Relaxed crystal structures

MgCd (Pmma), relaxed in revTPSS:
{"group": "Pmma", "cell": {"a": 4.964, "b": 3.186, "c": 5.216}, "sites": [["Cd", "2f", 0.25, 0.5, 0.822], ["Mg", "2e", 0.25, 0, 0.3176]]}

Mg2AgAl (Fm-3m), relaxed in r2SCAN:
{"group": "Fm-3m", "cell": {"a": 6.667}, "sites": [["Al", "4a", 0, 0, 0], ["Ag", "4b", 0.5, 0.5, 0.5], ["Mg", "8c", 0.25, 0.25, 0.25]]}

MgCd (P4/mmm), relaxed in PBEsol:
{"group": "P4/mmm", "cell": {"a": 3.226, "c": 3.973}, "sites": [["Mg", "1a", 0, 0, 0], ["Cd", "1d", 0.5, 0.5, 0.5]]}

Mg4HgCd3 (I4/mmm), relaxed in r2SCAN:
{"group": "I4/mmm", "cell": {"a": 6.545, "c": 7.744}, "sites": [["Hg", "2a", 0, 0, 0], ["Cd", "2b", 0, 0, 0.5], ["Cd", "4c", 0, 0.5, 0], ["Mg", "8f", 0.25, 0.25, 0.25]]}

MgCd (Cmmm), relaxed in r2SCAN:
{"group": "Cmmm", "cell": {"a": 7.07, "b": 7.376, "c": 3.206}, "sites": [["Mg", "4i", 0, 0.215, 0], ["Cd", "4h", 0.2869, 0, 0.5]]}

Mg2HgCd (Fm-3m), relaxed in r2SCAN:
{"group": "Fm-3m", "cell": {"a": 6.897}, "sites": [["Hg", "4a", 0, 0, 0], ["Cd", "4b", 0.5, 0.5, 0.5], ["Mg", "8c", 0.25, 0.25, 0.25]]}

MgZn2 (P63/mmc), relaxed in r2SCAN:
{"group": "P6_3/mmc", "cell": {"a": 5.142, "c": 16.767}, "sites": [["Mg", "4e", 0, 0, 0.0933], ["Mg", "4f", "1/3", "2/3", 0.8439], ["Zn", "4f", "1/3", "2/3", 0.1251], ["Zn", "6g", 0.5, 0, 0], ["Zn", "6h", 0.1634, 0.3268, 0.25]]}
